Relaxed surfaces of Lu2Ni2O7 (Fd-3m)

Miller indices refer to the conventional cell with roughly a = 9.7 Å. A slab's termination, or an adsorbate's site, needn't be the most stable one. Unless it was free, the lattice is the bulk crystal's, which may come from another functional.

A (111) slab (8 Lu, 8 Ni and 28 O atoms), relaxed in r2SCAN with the first 19 atoms held:
44
Lattice="6.8525 0 0 -3.4262 5.9344 0 0 0 25.0313" pbc="T T F"
O 0.304 2.153 10.913
O 3.123 2.153 10.913
O 1.713 4.595 10.913
Ni 1.713 0.989 11.365
Lu 5.139 0.989 11.365
Ni 0 3.956 11.365
Ni 3.426 3.956 11.365
O -1.713 3.318 11.816
O -3.123 5.759 11.816
O -0.304 5.759 11.816
O 1.713 1.34 13.215
O 0.304 3.781 13.215
O 3.123 3.781 13.215
O 5.139 0.989 13.463
Lu 0 0 14.162
Lu 3.426 0 14.162
Lu -1.713 2.967 14.162
Ni 1.713 2.967 14.162
O -1.713 4.945 14.862
O -1.713 3.262 7.743
O -3.171 5.787 7.743
O -0.256 5.787 7.743
O 1.713 2.967 7.757
Lu 0.03 1.995 8.54
Lu 3.396 1.995 8.54
Lu 1.713 4.911 8.54
Ni -1.713 4.945 8.622
O 5.139 0.989 9.276
O 1.713 0.657 9.556
O -0.288 4.122 9.556
O 3.714 4.122 9.556
O 0.288 2.144 15.06
O 3.139 2.144 15.06
O 1.713 4.613 15.06
O 3.704 0.161 16.601
O 6.574 0.161 16.601
O 5.139 2.646 16.601
Ni 0.063 2.015 16.863
Ni 3.363 2.015 16.863
Ni 1.713 4.872 16.863
Lu -1.713 4.945 16.991
O 1.713 1.378 17.35
O 0.337 3.762 17.35
O 3.089 3.762 17.35

A (211) slab (24 Lu, 24 Ni and 84 O atoms), relaxed in r2SCAN:
132
Lattice="6.8525 0 0 0 16.7851 0 0 0 27.1089" pbc="T T F"
O 0.267 0.017 7.468
O 3.048 0.271 7.528
O 1.65 14.515 7.78
O 2.851 13.895 7.94
Lu 3.875 11.571 8.061
O 4.782 1.975 8.281
O 2.156 10.532 8.332
Ni 3.053 1.835 8.415
O 1.706 6.417 8.424
O 5.122 6.553 8.422
Lu 5.239 16.575 8.439
Ni 1.653 16.278 8.49
Lu 1.713 8.467 8.812
Ni 5.105 8.268 8.948
O 5.076 10.111 8.976
O 5.112 14.334 9.028
O 3.024 3.42 9.33
O 0.275 3.427 9.394
Lu 0.03 5.627 9.521
Lu 3.363 5.667 9.557
O 0.276 15.782 9.644
O 3.063 15.797 9.626
O 1.932 1.192 9.724
O 6.704 8.053 9.725
O 6.462 12.18 9.749
O 3.54 7.988 9.758
Ni 3.396 14.045 9.763
Ni 6.754 13.992 9.798
O 3.687 12.194 9.963
O 1.654 13.548 10.341
Lu 5.275 2.782 10.368
Lu 1.551 11.285 10.433
O 5.146 0.62 10.461
Ni 1.664 2.933 10.546
O 5.105 4.895 10.546
Ni 5.138 11.173 10.633
O 1.681 4.72 10.938
O 1.694 8.946 10.996
O 3.739 10.231 11.421
O 6.535 10.262 11.385
O 3.714 14.448 11.526
O 6.499 14.419 11.541
Lu 3.397 0.113 11.556
Ni 3.393 8.412 11.588
Ni 6.845 8.422 11.57
O 0.321 2.271 11.704
O 3.09 2.356 11.714
O 0.287 6.565 11.715
O 3.084 6.558 11.736
Lu 6.704 16.754 11.707
O 5.12 7.903 12.145
O 5.14 12.129 12.268
Lu 5.133 5.509 12.54
Ni 1.68 5.603 12.541
O 1.683 11.871 12.489
O 1.686 16.134 12.543
Lu 1.731 14.003 12.624
Ni 5.097 13.978 12.641
O 5.132 3.21 12.881
O 5.073 15.846 12.951
O 3.098 4.645 13.334
O 0.253 8.872 13.339
O 0.281 4.631 13.356
O 3.13 8.836 13.353
Ni 3.411 2.807 13.547
Lu 3.411 11.162 13.509
Ni 6.837 2.788 13.562
Lu 6.838 11.218 13.6
O 6.524 0.95 13.775
O 3.707 0.964 13.753
O 3.679 13.508 13.769
O 6.556 13.544 13.756
O 1.706 2.385 14.227
O 1.646 6.534 14.157
Ni 1.671 8.402 14.467
Lu 5.157 8.377 14.484
Lu 1.707 0.086 14.569
O 5.112 6.246 14.566
O 5.109 10.51 14.62
Ni 5.107 16.777 14.567
O 1.714 10.251 14.841
O 1.694 14.477 14.963
O 6.516 3.239 15.395
O 3.748 3.324 15.404
Lu 3.277 5.626 15.402
O 3.713 15.815 15.394
O 6.51 15.822 15.373
Ni 3.419 13.958 15.539
Ni 6.82 13.968 15.52
Lu 6.823 5.482 15.552
O 0.288 7.932 15.583
O 3.073 7.961 15.567
O 0.313 12.149 15.688
O 3.109 12.118 15.724
O 5.121 13.434 16.113
O 5.107 0.875 16.171
Ni 1.712 11.207 16.475
O 1.679 0.7 16.563
Ni 5.091 2.662 16.562
O 1.72 4.975 16.648
Lu 1.849 2.813 16.741
Lu 4.978 11.095 16.676
O 5.08 8.832 16.768
O 0.261 10.186 17.145
Ni 6.822 8.336 17.346
Ni 3.328 8.388 17.311
O 5.359 4.403 17.385
O 3.035 10.201 17.36
O 3.278 14.327 17.384
O 0.113 14.392 17.351
O 3.703 6.598 17.465
O 6.489 6.584 17.482
Lu 6.79 16.714 17.551
Lu 3.456 16.753 17.588
O 3.701 2.168 17.715
O 6.45 2.176 17.779
O 1.686 8.047 18.081
O 1.65 12.269 18.133
Ni 1.679 14.112 18.161
Lu 5.139 13.913 18.296
Ni 5.079 6.102 18.619
Ni 6.479 3.76 18.694
Lu 1.813 5.805 18.67
O 1.696 15.827 18.686
O 5.132 15.963 18.685
O 1.356 3.62 18.828
O 5.582 11.848 18.777
Lu 0.449 10.809 19.047
O 6.277 8.485 19.169
O 5.076 7.866 19.329
O 6.474 5.324 19.581
O 3.693 5.578 19.641

A (111) slab (16 Lu, 16 Ni and 56 O atoms), relaxed in r2SCAN with the first 38 atoms held:
88
Lattice="6.8525 0 0 0 11.8689 0 0 0 26.4301" pbc="T T F"
Lu 1.713 0.989 11.365
Ni 5.139 0.989 11.365
Ni 0 3.956 11.365
Ni 3.426 3.956 11.365
Ni 1.713 6.923 11.365
Lu 5.139 6.923 11.365
Ni 0 9.891 11.365
Ni 3.426 9.891 11.365
O 1.713 3.318 11.816
O 0.304 5.759 11.816
O 3.123 5.759 11.816
O 5.139 9.252 11.816
O 3.73 11.694 11.816
O 6.549 11.694 11.816
O 5.139 1.34 13.215
O 3.73 3.781 13.215
O 6.549 3.781 13.215
O 1.713 7.274 13.215
O 0.304 9.715 13.215
O 3.123 9.715 13.215
O 1.713 0.989 13.463
O 5.139 6.923 13.463
Lu 0 0 14.162
Lu 3.426 0 14.162
Lu 1.713 2.967 14.162
Ni 5.139 2.967 14.162
Lu 0 5.934 14.162
Lu 3.426 5.934 14.162
Ni 1.713 8.902 14.162
Lu 5.139 8.902 14.162
O 1.713 4.945 14.862
O 5.139 10.88 14.862
O 3.73 2.153 15.11
O 6.549 2.153 15.11
O 5.139 4.595 15.11
O 0.304 8.088 15.11
O 3.123 8.088 15.11
O 1.713 10.529 15.11
O 5.139 2.897 7.737
O 0.267 5.833 7.653
O 3.16 5.833 7.653
O 1.713 8.943 7.658
O 5.139 9.119 7.789
Lu 5.139 4.962 8.48
Lu 0.039 7.894 8.502
Lu 3.387 7.894 8.502
Ni 1.713 5.129 8.597
Lu 1.713 10.715 8.709
O 1.713 1.024 8.765
Lu 3.569 2.073 8.824
Lu 6.71 2.073 8.824
Ni 5.139 10.581 8.829
O 5.139 6.904 9.275
O 5.139 0.549 9.421
O 0.362 4.081 9.44
O 3.064 4.081 9.44
O 1.713 6.668 9.543
O 3.534 10.145 9.472
O 6.745 10.145 9.472
O 5.139 4.552 10.837
O 3.715 2.134 10.942
O 6.564 2.134 10.942
O 0.302 8.099 10.896
O 3.125 8.099 10.896
O 1.713 10.573 10.978
O 5.139 8.598 16.409
O 0.277 0.188 16.461
O 3.149 0.188 16.461
O 3.726 6.078 16.535
O 6.552 6.078 16.535
O 1.713 2.639 16.574
Ni 3.474 1.992 16.898
Ni 6.804 1.992 16.898
Ni 5.139 4.847 16.881
Ni 3.456 7.95 16.919
Ni 6.823 7.95 16.919
Lu 1.713 5.008 17.027
Ni 1.713 10.91 16.956
Lu 5.139 10.879 17.047
O 5.139 1.351 17.373
O 3.754 3.754 17.37
O 6.525 3.754 17.37
O 1.713 7.283 17.403
O 0.244 9.74 17.386
O 3.182 9.74 17.386
O 1.713 11.663 18.509
O 4.495 7.644 18.644
O 5.784 7.644 18.644

A (111) slab (16 Lu, 16 Ni and 56 O atoms), relaxed in r2SCAN with the first 38 atoms held:
88
Lattice="6.8525 0 0 0 11.8689 0 0 0 26.4301" pbc="T T F"
Lu 1.713 0.989 11.365
Ni 5.139 0.989 11.365
Ni 0 3.956 11.365
Ni 3.426 3.956 11.365
Ni 1.713 6.923 11.365
Lu 5.139 6.923 11.365
Ni 0 9.891 11.365
Ni 3.426 9.891 11.365
O 1.713 3.318 11.816
O 0.304 5.759 11.816
O 3.123 5.759 11.816
O 5.139 9.252 11.816
O 3.73 11.694 11.816
O 6.549 11.694 11.816
O 5.139 1.34 13.215
O 3.73 3.781 13.215
O 6.549 3.781 13.215
O 1.713 7.274 13.215
O 0.304 9.715 13.215
O 3.123 9.715 13.215
O 1.713 0.989 13.463
O 5.139 6.923 13.463
Lu 0 0 14.162
Lu 3.426 0 14.162
Lu 1.713 2.967 14.162
Ni 5.139 2.967 14.162
Lu 0 5.934 14.162
Lu 3.426 5.934 14.162
Ni 1.713 8.902 14.162
Lu 5.139 8.902 14.162
O 1.713 4.945 14.862
O 5.139 10.88 14.862
O 3.73 2.153 15.11
O 6.549 2.153 15.11
O 5.139 4.595 15.11
O 0.304 8.088 15.11
O 3.123 8.088 15.11
O 1.713 10.529 15.11
O 5.139 2.9 7.736
O 0.264 5.835 7.652
O 3.163 5.835 7.652
O 1.713 8.948 7.663
O 5.139 9.128 7.769
Lu 5.139 4.964 8.479
Lu 0.04 7.89 8.5
Lu 3.386 7.89 8.5
Ni 1.713 5.128 8.596
Lu 1.713 10.711 8.726
O 1.713 1.018 8.77
Lu 3.567 2.077 8.822
Lu 6.712 2.077 8.822
Ni 5.139 10.592 8.802
O 5.139 6.911 9.274
O 5.139 0.553 9.41
O 0.363 4.081 9.439
O 3.063 4.081 9.439
O 1.713 6.672 9.544
O 3.548 10.135 9.476
O 6.731 10.135 9.476
O 5.139 4.553 10.836
O 3.716 2.134 10.94
O 6.563 2.134 10.94
O 0.302 8.099 10.898
O 3.124 8.099 10.898
O 1.713 10.573 10.977
O 5.139 8.594 16.41
O 0.277 0.189 16.482
O 3.149 0.189 16.482
O 3.726 6.077 16.533
O 6.553 6.077 16.533
O 1.713 2.645 16.58
Ni 3.48 2.003 16.895
Ni 6.799 2.003 16.895
Ni 5.139 4.852 16.886
Ni 3.456 7.942 16.917
Ni 6.823 7.942 16.917
Lu 1.713 5.007 17.027
Ni 1.713 10.887 16.964
Lu 5.139 10.881 17.044
O 5.139 1.362 17.368
O 3.755 3.759 17.375
O 6.524 3.759 17.375
O 1.713 7.279 17.403
O 0.24 9.729 17.374
O 3.187 9.729 17.374
O 4.495 7.624 18.641
O 5.784 7.624 18.641
O 1.713 11.534 18.55

A (110) slab (12 Lu, 12 Ni and 42 O atoms), relaxed in r2SCAN with the first 30 atoms held:
66
Lattice="6.8525 0 0 0 9.6909 0 0 0 25.5187" pbc="T T F"
O 3.73 3.634 11.046
O 6.549 3.634 11.046
O 0.304 6.057 11.046
O 3.123 6.057 11.046
Lu 1.713 2.423 11.35
Ni 5.139 2.423 11.35
Ni 1.713 7.268 11.35
Lu 5.139 7.268 11.35
O 3.73 1.211 11.654
O 6.549 1.211 11.654
O 0.304 8.48 11.654
O 3.123 8.48 11.654
Ni 0 0 13.063
Ni 3.426 0 13.063
O 1.713 0.782 13.063
O 5.139 3.205 13.063
O 1.713 3.634 13.063
Lu 0 4.845 13.063
Lu 3.426 4.845 13.063
O 5.139 6.057 13.063
O 1.713 6.486 13.063
O 5.139 8.909 13.063
O 3.73 1.211 14.472
O 6.549 1.211 14.472
O 0.304 8.48 14.472
O 3.123 8.48 14.472
Lu 1.713 2.423 14.776
Ni 5.139 2.423 14.776
Ni 1.713 7.268 14.776
Lu 5.139 7.268 14.776
O 0.202 8.549 7.713
O 3.184 8.577 7.705
O 3.502 3.793 7.899
Lu 1.602 2.963 8.013
Lu 5.16 7.226 7.962
Ni 1.696 7.406 8.1
O 6.493 3.596 8.249
O 0.34 6.122 8.226
O 3.087 6.231 8.275
Ni 4.897 2.919 8.447
O 1.727 1.37 9.339
O 5.225 1.576 9.542
Ni 6.834 4.909 9.63
Ni 3.38 4.954 9.59
O 5.121 5.682 9.572
O 5.141 8.469 9.619
O 1.692 4.171 9.708
O 1.714 8.145 9.726
Lu 0.04 9.643 9.671
Lu 3.388 9.631 9.656
O 3.721 3.579 15.015
O 0.29 6.083 14.993
O 3.158 6.102 15.03
O 6.567 3.613 15.056
Lu 3.519 0.103 16.318
Lu 6.748 0.096 16.316
Ni 3.462 4.823 16.271
Ni 0.064 4.921 16.336
O 1.756 4.194 16.419
O 1.706 1.133 16.531
O 5.132 1.602 16.491
O 5.125 8.453 16.549
O 5.125 5.4 16.571
O 1.685 7.913 16.57
O 1.696 6.761 17.48
O 0.473 6.247 17.6

A (331) slab (20 Lu, 20 Ni and 70 O atoms), relaxed in r2SCAN with the first 42 atoms held:
110
Lattice="6.8525 0 0 3.4262 14.9346 0 0 0 26.1945" pbc="T T F"
O 5.139 5.477 11.152
Ni 3.426 4.716 11.331
Ni 6.852 4.716 11.331
Ni 5.139 12.184 11.331
Lu 8.566 12.184 11.331
O 1.713 3.955 11.511
O 3.73 11.074 11.905
O 6.549 11.074 11.905
O 5.139 1.597 12.066
O 1.713 1.179 12.165
Lu 0 0 12.443
Lu 3.426 0 12.443
O 3.123 6.219 12.425
O 7.156 6.219 12.425
Ni 1.713 7.467 12.443
Lu 5.139 7.467 12.443
O 3.123 8.716 12.461
O 7.156 8.716 12.461
O 8.566 13.756 12.721
O 5.139 13.338 12.819
O 3.73 3.861 12.981
O 6.549 3.861 12.981
O 8.566 10.98 13.375
Lu 1.713 2.751 13.555
Ni 5.139 2.751 13.555
Ni 3.426 10.218 13.555
Ni 6.852 10.218 13.555
O 5.139 9.457 13.734
O 3.73 1.642 14.128
O 6.549 1.642 14.128
O 1.713 7.099 14.29
O 5.139 6.681 14.388
O 3.73 11.721 14.648
O 6.549 11.721 14.648
Lu 3.426 5.502 14.666
Lu 6.852 5.502 14.666
Ni 5.139 12.97 14.666
Lu 8.566 12.97 14.666
O 3.73 14.218 14.684
O 6.549 14.218 14.684
O 1.713 4.323 14.944
O 5.139 3.905 15.043
O 5.139 5.073 7.577
O 1.713 5.396 7.71
O 3.703 10.351 7.955
O 6.576 10.351 7.955
Lu 8.566 11.593 7.991
O 1.713 2.699 8.137
O 3.76 12.736 8.085
O 6.519 12.736 8.085
Lu 3.429 3.961 8.169
Lu 6.849 3.961 8.169
Ni 5.139 11.484 8.175
O 5.139 2.406 8.383
O 3.158 7.675 8.546
O 7.12 7.675 8.546
Lu 5.139 6.632 9.006
Ni 1.713 6.623 9.121
O 5.139 14.798 9.06
O 8.566 13.443 9.224
Ni 3.486 14.096 9.221
Ni 6.792 14.096 9.221
O 3.153 5.547 9.715
O 7.125 5.547 9.715
O 8.566 10.682 9.837
O 5.139 11.006 9.895
Lu 3.391 9.327 9.976
Lu 6.887 9.327 9.976
Lu 1.713 1.896 10.091
O 3.72 0.722 10.197
O 6.559 0.722 10.197
Ni 5.139 1.996 10.198
O 3.71 3.199 10.266
O 6.569 3.199 10.266
O 5.139 8.249 10.46
O 8.566 7.848 10.59
O 3.705 13.272 10.804
O 6.574 13.272 10.804
O 3.129 9.387 15.197
O 7.149 9.387 15.197
O 1.713 1.541 15.61
Ni 3.421 0.772 15.789
Ni 6.858 0.772 15.789
Ni 8.566 8.34 15.784
Lu 5.139 8.388 15.765
O 5.139 0.025 15.959
O 3.188 7.218 16.349
O 7.091 7.218 16.349
O 5.139 12.522 16.441
O 8.566 12.271 16.64
Ni 5.139 3.403 16.751
O 3.756 2.252 16.866
O 6.523 2.252 16.866
Lu 1.713 3.396 16.893
O 3.682 4.605 16.92
O 6.597 4.605 16.92
Lu 3.425 10.984 16.976
Lu 6.854 10.984 16.976
O 8.566 9.54 17.261
O 5.139 9.805 17.287
O 3.763 14.82 17.391
O 6.515 14.82 17.391
Ni 3.445 6.163 17.783
Ni 6.834 6.163 17.783
Ni 5.139 13.649 17.793
Lu 8.566 13.871 17.915
O 1.713 5.663 18.133
O 5.139 6.55 18.16
O 3.675 12.673 18.483
O 6.604 12.673 18.483
